Relaxed crystal structures

LiZnIn3Bi4 (P-43m), relaxed in r2SCAN+rVV10:
{"group": "P-43m", "cell": {"a": 6.633}, "sites": [["Zn", "1a", 0, 0, 0], ["Li", "1b", 0.5, 0.5, 0.5], ["In", "3c", 0, 0.5, 0.5], ["Bi", "4e", 0.2374, 0.2374, 0.2374]]}

LiHgIn3Bi4 (P-43m), relaxed in r2SCAN+rVV10:
{"group": "P-43m", "cell": {"a": 6.754}, "sites": [["Hg", "1a", 0, 0, 0], ["Li", "1b", 0.5, 0.5, 0.5], ["In", "3c", 0, 0.5, 0.5], ["Bi", "4e", 0.2457, 0.2457, 0.2457]]}

LiCdIn3Bi4 (P-43m), relaxed in r2SCAN+rVV10:
{"group": "P-43m", "cell": {"a": 6.741}, "sites": [["Cd", "1a", 0, 0, 0], ["Li", "1b", 0.5, 0.5, 0.5], ["In", "3c", 0, 0.5, 0.5], ["Bi", "4e", 0.2456, 0.2456, 0.2456]]}

LiIn4GeBi3 (P-43m), relaxed in r2SCAN+rVV10:
{"group": "P-43m", "cell": {"a": 6.596}, "sites": [["Ge", "1a", 0, 0, 0], ["Li", "1b", 0.5, 0.5, 0.5], ["Bi", "3c", 0, 0.5, 0.5], ["In", "4e", 0.2285, 0.2285, 0.2285]]}

MgAgIn3Bi4 (P-43m), relaxed in r2SCAN+rVV10:
{"group": "P-43m", "cell": {"a": 6.728}, "sites": [["Ag", "1a", 0, 0, 0], ["Mg", "1b", 0.5, 0.5, 0.5], ["In", "3c", 0, 0.5, 0.5], ["Bi", "4e", 0.24, 0.24, 0.24]]}

NaZnIn3Bi4 (P-43m), relaxed in r2SCAN+rVV10:
{"group": "P-43m", "cell": {"a": 6.691}, "sites": [["Zn", "1a", 0, 0, 0], ["Na", "1b", 0.5, 0.5, 0.5], ["In", "3c", 0, 0.5, 0.5], ["Bi", "4e", 0.2346, 0.2346, 0.2346]]}

LiZnIn3Bi4 (R3m), relaxed in r2SCAN+rVV10:
{"group": "R3m", "cell": {"a": 9.392, "c": 11.46}, "sites": [["Zn", "3a", 0, 0, 0], ["Li", "3a", 0, 0, 0.7583], ["In", "9b", 0.1586, 0.8414, 0.3397], ["Bi", "3a", 0, 0, 0.2337], ["Bi", "9b", 0.8382, 0.1618, 0.9284]]}

LiZnIn3Bi4 (P-42m), relaxed in r2SCAN+rVV10:
{"group": "P-42m", "cell": {"a": 6.678, "c": 6.587}, "sites": [["Zn", "1a", 0, 0, 0], ["Li", "1c", 0, 0, 0.5], ["In", "1d", 0.5, 0.5, 0], ["In", "2f", 0.5, 0, 0.5], ["Bi", "4n", 0.241, 0.241, 0.2337]]}

LiZnIn3Bi4 (P3m1), relaxed in r2SCAN+rVV10:
{"group": "P3m1", "cell": {"a": 4.639, "c": 15.643}, "sites": [["Li", "1a", 0, 0, 0], ["Bi", "1b", "1/3", "2/3", 0.1141], ["In", "1c", "2/3", "1/3", 0.1882], ["Bi", "1c", "2/3", "1/3", 0.3808], ["Zn", "1b", "1/3", "2/3", 0.3555], ["In", "1c", "2/3", "1/3", 0.5701], ["Bi", "1b", "1/3", "2/3", 0.6353], ["In", "1b", "1/3", "2/3", 0.8233], ["Bi", "1c", "2/3", "1/3", 0.9005]]}
